Relaxed crystal structures

Rb2Sn2(NH3) (P21/c), relaxed in r2SCAN+rVV10:
{"group": "P2_1/c", "cell": {"a": 13.245, "b": 9.344, "c": 13.112, "beta": 107.84}, "sites": [["Rb", "4e", 0.0347, 0.1965, 0.491], ["Rb", "4e", 0.0762, 0.5506, 0.3208], ["Rb", "4e", 0.3678, 0.2194, 0.5805], ["Rb", "4e", 0.4135, 0.7104, 0.5634], ["Sn", "4e", 0.1878, 0.5826, 0.8518], ["Sn", "4e", 0.1894, 0.5185, 0.6324], ["Sn", "4e", 0.217, 0.2139, 0.2899], ["Sn", "4e", 0.3855, -0.0004, 0.3149], ["N", "4e", 0.1733, 0.5649, 0.1345], ["N", "4e", 0.4232, 0.5737, 0.3545], ["H", "4e", 0.1945, 0.5659, 0.0655], ["H", "4e", 0.2004, 0.66, 0.1719], ["H", "4e", 0.2144, 0.0164, 0.6814], ["H", "4e", 0.3712, 0.0097, 0.8466], ["H", "4e", 0.3781, 0.6627, 0.3264], ["H", "4e", 0.4632, 0.5533, 0.3003]]}

Rb2Sn2Te3 (C2/c), relaxed in r2SCAN+rVV10:
{"group": "C2/c", "cell": {"a": 13.722, "b": 9.833, "c": 8.413, "beta": 104.21}, "sites": [["Rb", "8f", 0.0991, 0.2015, 0.0481], ["Sn", "8f", 0.1731, 0.4301, 0.5334], ["Te", "4e", 0, 0.484, 0.25], ["Te", "8f", 0.1691, 0.1579, 0.6533]]}

RbSnTe3 (P-1), relaxed in r2SCAN+rVV10:
{"group": "P-1", "cell": {"a": 7.621, "b": 7.84, "c": 8.369, "alpha": 104.74, "beta": 115.79, "gamma": 103.49}, "sites": [["Rb", "2i", 0.2228, 0.2117, 0.3205], ["Sn", "2i", 0.1589, 0.4422, 0.8889], ["Te", "2i", 0.2166, 0.6219, 0.6601], ["Te", "2i", 0.2779, 0.7205, 0.2435], ["Te", "2i", 0.3035, 0.1596, 0.8949]]}

Rb2MgSnTe4 (I-42m), relaxed in r2SCAN+rVV10:
{"group": "I-42m", "cell": {"a": 8.836, "c": 7.323}, "sites": [["Rb", "4c", 0, 0.5, 0], ["Mg", "2a", 0, 0, 0], ["Sn", "2b", 0, 0, 0.5], ["Te", "8i", 0.1704, 0.1704, 0.2571]]}

Rb2CdSnTe4 (I-42m), relaxed in r2SCAN+rVV10:
{"group": "I-42m", "cell": {"a": 8.808, "c": 7.396}, "sites": [["Rb", "4c", 0, 0.5, 0], ["Cd", "2a", 0, 0, 0], ["Sn", "2b", 0, 0, 0.5], ["Te", "8i", 0.1719, 0.1719, 0.2606]]}

Rb2Sn2Te3 (P21/c), relaxed in r2SCAN+rVV10:
{"group": "P2_1/n", "cell": {"a": 14.034, "b": 14.317, "c": 5.498, "beta": 88.83}, "sites": [["Rb", "4e", 0.3887, 0.9766, -0.2288], ["Rb", "4e", 0.1261, 0.0559, 0.3185], ["Sn", "4e", 0.2531, 0.222, 0.8577], ["Sn", "4e", 0.4891, 0.2982, 0.3566], ["Te", "4e", 0.3738, 0.1427, 0.2432], ["Te", "4e", 0.3593, 0.3861, -0.2825], ["Te", "4e", 0.1104, 0.3036, 0.193]]}

Rb2Sn2Te3 (P21/c), relaxed in r2SCANh:
{"group": "P2_1/n", "cell": {"a": 14.12, "b": 14.276, "c": 5.77, "beta": 88.42}, "sites": [["Rb", "4e", 0.3877, 0.9772, 0.7781], ["Rb", "4e", 0.1272, 0.0564, 0.3291], ["Sn", "4e", 0.2581, 0.2204, 0.8704], ["Sn", "4e", 0.4881, 0.2995, 0.367], ["Te", "4e", 0.3752, 0.1441, 0.2425], ["Te", "4e", 0.3612, 0.3843, 0.7191], ["Te", "4e", 0.1119, 0.3038, 0.1709]]}
